Relaxed structures: FeSi

In FeSi, one Fe atom in 16 was replaced by Hf, Ta or Re. All runs used one cell of 32 atoms, in which the atoms and the lattice relaxed.

Hf substituting for Fe in FeSi (Pm-3m), 1 in 16, spin-polarized, relaxed in r2SCAN:
{"group": "Fm-3m", "cell": {"a": 11.092}, "sites": [["Fe", "4b", 0, 0, 0.5], ["Fe", "8c", 0.25, 0.25, 0.25], ["Fe", "24d", 0, 0.25, 0.25], ["Fe", "24e", 0, 0, 0.2526], ["Hf", "4a", 0, 0, 0], ["Si", "32f", 0.1229, 0.1229, 0.3771], ["Si", "32f", 0.1325, 0.1325, 0.1325]]}

Hf substituting for Fe in FeSi (Pm-3m), 1 in 16, spin-polarized, relaxed in PBEsol:
{"group": "Fm-3m", "cell": {"a": 11.099}, "sites": [["Fe", "4b", 0, 0, 0.5], ["Fe", "8c", 0.25, 0.25, 0.25], ["Fe", "24d", 0, 0.25, 0.25], ["Fe", "24e", 0, 0, 0.2523], ["Hf", "4a", 0, 0, 0], ["Si", "32f", 0.123, 0.123, 0.377], ["Si", "32f", 0.1322, 0.1322, 0.1322]]}

Hf substituting for Fe in FeSi (Pm-3m), 1 in 16, spin-polarized, relaxed in r2SCAN+rVV10:
{"group": "Fm-3m", "cell": {"a": 11.071}, "sites": [["Fe", "4b", 0, 0, 0.5], ["Fe", "8c", 0.25, 0.25, 0.25], ["Fe", "24d", 0, 0.25, 0.25], ["Fe", "24e", 0, 0, 0.2526], ["Hf", "4a", 0, 0, 0], ["Si", "32f", 0.123, 0.123, 0.377], ["Si", "32f", 0.1324, 0.1324, 0.1324]]}

Ta substituting for Fe in FeSi (Pm-3m), 1 in 16, relaxed in r2SCAN:
{"group": "Fm-3m", "cell": {"a": 11.047}, "sites": [["Fe", "4b", 0, 0, 0.5], ["Fe", "8c", 0.25, 0.25, 0.25], ["Fe", "24d", 0, 0.25, 0.25], ["Fe", "24e", 0, 0, 0.2557], ["Si", "32f", 0.123, 0.123, 0.377], ["Si", "32f", 0.1296, 0.1296, 0.1296], ["Ta", "4a", 0, 0, 0]]}

Ta substituting for Fe in FeSi (Pm-3m), 1 in 16, relaxed in PBEsol:
{"group": "Fm-3m", "cell": {"a": 11.06}, "sites": [["Fe", "4b", 0, 0, 0.5], ["Fe", "8c", 0.25, 0.25, 0.25], ["Fe", "24d", 0, 0.25, 0.25], ["Fe", "24e", 0, 0, 0.2548], ["Si", "32f", 0.1232, 0.1232, 0.3768], ["Si", "32f", 0.1298, 0.1298, 0.1298], ["Ta", "4a", 0, 0, 0]]}

Ta substituting for Fe in FeSi (Pm-3m), 1 in 16, relaxed in r2SCAN+rVV10:
{"group": "Fm-3m", "cell": {"a": 11.027}, "sites": [["Fe", "4b", 0, 0, 0.5], ["Fe", "8c", 0.25, 0.25, 0.25], ["Fe", "24d", 0, 0.25, 0.25], ["Fe", "24e", 0, 0, 0.2556], ["Si", "32f", 0.123, 0.123, 0.377], ["Si", "32f", 0.1296, 0.1296, 0.1296], ["Ta", "4a", 0, 0, 0]]}

Ta substituting for Fe in FeSi (Pm-3m), 1 in 16, relaxed in HSE06:
{"group": "Fm-3m", "cell": {"a": 10.989}, "sites": [["Fe", "4b", 0, 0, 0.5], ["Fe", "8c", 0.25, 0.25, 0.25], ["Fe", "24d", 0, 0.25, 0.25], ["Fe", "24e", 0, 0, 0.2578], ["Si", "32f", 0.1227, 0.1227, 0.3773], ["Si", "32f", 0.1294, 0.1294, 0.1294], ["Ta", "4a", 0, 0, 0]]}

Re substituting for Fe in FeSi (Pm-3m), 1 in 16, relaxed in r2SCAN:
{"group": "Fm-3m", "cell": {"a": 10.983}, "sites": [["Fe", "4b", 0, 0, 0.5], ["Fe", "8c", 0.25, 0.25, 0.25], ["Fe", "24d", 0, 0.25, 0.25], ["Fe", "24e", 0, 0, 0.2538], ["Re", "4a", 0, 0, 0], ["Si", "32f", 0.1239, 0.1239, 0.3761], ["Si", "32f", 0.1278, 0.1278, 0.1278]]}

Re substituting for Fe in FeSi (Pm-3m), 1 in 16, relaxed in PBEsol:
{"group": "Fm-3m", "cell": {"a": 11.0}, "sites": [["Fe", "4b", 0, 0, 0.5], ["Fe", "8c", 0.25, 0.25, 0.25], ["Fe", "24d", 0, 0.25, 0.25], ["Fe", "24e", 0, 0, 0.2535], ["Re", "4a", 0, 0, 0], ["Si", "32f", 0.1239, 0.1239, 0.3761], ["Si", "32f", 0.1279, 0.1279, 0.1279]]}

Re substituting for Fe in FeSi (Pm-3m), 1 in 16, relaxed in r2SCAN+rVV10:
{"group": "Fm-3m", "cell": {"a": 10.964}, "sites": [["Fe", "4b", 0, 0, 0.5], ["Fe", "8c", 0.25, 0.25, 0.25], ["Fe", "24d", 0, 0.25, 0.25], ["Fe", "24e", 0, 0, 0.2538], ["Re", "4a", 0, 0, 0], ["Si", "32f", 0.1239, 0.1239, 0.3761], ["Si", "32f", 0.1278, 0.1278, 0.1278]]}

Re substituting for Fe in FeSi (Pm-3m), 1 in 16, relaxed in HSE06:
{"group": "Fm-3m", "cell": {"a": 10.919}, "sites": [["Fe", "4b", 0, 0, 0.5], ["Fe", "8c", 0.25, 0.25, 0.25], ["Fe", "24d", 0, 0.25, 0.25], ["Fe", "24e", 0, 0, 0.2546], ["Re", "4a", 0, 0, 0], ["Si", "32f", 0.1238, 0.1238, 0.3762], ["Si", "32f", 0.1278, 0.1278, 0.1278]]}
